Relaxed surfaces of Ga3NiIr (P3m1)

Miller indices refer to the conventional cell with roughly a = 4.2 Å, c = 5.0 Å. A slab's termination, or an adsorbate's site, needn't be the most stable one. Unless it was free, the lattice is the bulk crystal's, which may come from another functional.

A (10-10) slab (12 Ga, 4 Ir and 4 Ni atoms), relaxed in r2SCAN+rVV10 with the first 7 atoms held:
20
Lattice="4.1052 0 0 0 5.021 0 0 0 27.3558" pbc="T T F"
Ga 2.053 1.804 11.9
Ir 2.053 4.295 11.9
Ga 0 0.024 13.085
Ni 2.053 0.752 14.27
Ga 2.053 3.167 14.27
Ga 0 1.804 15.456
Ir 0 4.295 15.456
Ga 2.053 3.286 7.282
Ni 2.053 0.843 7.383
Ga 0 1.856 8.163
Ir 0 4.373 8.267
Ga 2.053 0.048 9.573
Ga 0 3.18 10.618
Ni 0 0.76 10.721
Ga 2.053 0.02 16.674
Ni 0 0.757 17.82
Ga 0 3.17 17.784
Ga 2.053 1.825 18.986
Ir 2.053 4.325 19.065
Ga 0 4.533 20.265

A (01-11) slab (15 Ga, 5 Ir and 5 Ni atoms), relaxed in r2SCAN+rVV10 with the first 9 atoms held:
25
Lattice="4.1052 0 0 -2.0526 6.1523 0 0 0 27.6806" pbc="T T F"
Ni 0 3.353 11.457
Ga 2.053 4.897 11.816
Ga 0 1.226 12.963
Ir 2.053 2.831 13.278
Ga 0 4.129 13.812
Ni 2.053 5.407 14.359
Ga 2.053 0.799 14.718
Ga 2.053 3.28 15.865
Ir 0 4.886 16.18
Ga 2.053 3.567 7.437
Ga 0 0.295 7.72
Ir 0 5 7.715
Ni 2.053 1.392 8.544
Ga 0 2.878 8.965
Ga 0 5.378 10.146
Ir 0 0.77 10.341
Ga 2.053 2.058 10.917
Ga 0 0.041 16.722
Ni 2.053 1.301 17.252
Ga 0 2.807 17.561
Ga 0 5.392 18.757
Ir 0 0.783 19.096
Ga 2.053 1.961 19.903
Ni 0 3.304 19.937
Ga 2.053 4.67 20.217

A (02-21) slab (21 Ga, 7 Ir and 7 Ni atoms), relaxed in r2SCAN+rVV10 with the first 12 atoms held:
35
Lattice="4.1052 0 0 -2.0526 10.6528 0 0 0 25.9815" pbc="T T F"
Ni 0 2.291 11.317
Ir 2.053 6.026 11.252
Ga 2.053 3.678 12.083
Ga 0 7.129 12.119
Ga 2.053 10.487 12.187
Ir 2.053 1.293 12.928
Ni 2.053 8.21 12.993
Ga 0 2.396 13.794
Ga 0 9.598 13.759
Ga 2.053 5.754 13.863
Ir 0 7.212 14.604
Ni 2.053 3.477 14.669
Ga 2.053 3.583 7.521
Ir 0 4.842 8.121
Ni 2.053 1.204 8.194
Ga 0 2.412 8.633
Ga 2.053 6.214 8.603
Ga 0 9.352 8.908
Ir 0 0.08 9.516
Ni 0 7.05 9.629
Ga 2.053 8.421 10.441
Ga 2.053 1.186 10.496
Ga 0 4.577 10.569
Ga 0 4.819 15.324
Ga 2.053 8.358 15.479
Ga 2.053 1.044 15.553
Ir 0 2.465 16.31
Ni 0 9.4 16.326
Ga 0 0.137 17.098
Ga 0 6.983 17.133
Ga 2.053 3.413 17.371
Ni 0 4.693 17.758
Ir 2.053 8.451 17.976
Ga 2.053 5.935 18.415
Ga 0 8.97 19.094

A (11-20) slab (18 Ga, 6 Ir and 6 Ni atoms), relaxed in r2SCAN+rVV10:
30
Lattice="5.021 0 0 0 7.1105 0 0 0 24.5831" pbc="T T F"
Ga 0.02 7.092 7.021
Ga 1.828 2.39 7.076
Ir 4.338 2.351 7.23
Ga 3.169 4.66 7.18
Ni 0.722 4.753 7.271
Ni 0.764 1.155 9.246
Ga 3.176 1.206 9.182
Ga 0.051 3.543 9.231
Ir 4.275 5.944 9.191
Ga 1.795 5.966 9.196
Ni 0.741 4.763 11.244
Ga 3.16 4.755 11.248
Ga 5.016 0.008 11.26
Ga 1.802 2.36 11.277
Ir 4.291 2.382 11.269
Ni 0.741 1.208 13.339
Ga 3.16 1.2 13.335
Ga 5.016 3.563 13.323
Ga 1.802 5.915 13.306
Ir 4.291 5.937 13.314
Ni 0.764 4.71 15.337
Ga 1.795 2.411 15.387
Ir 4.275 2.389 15.392
Ga 3.176 4.761 15.401
Ga 0.051 7.098 15.352
Ni 0.722 1.198 17.312
Ga 3.169 1.105 17.403
Ir 4.338 5.907 17.353
Ga 1.828 5.945 17.508
Ga 0.02 3.537 17.562
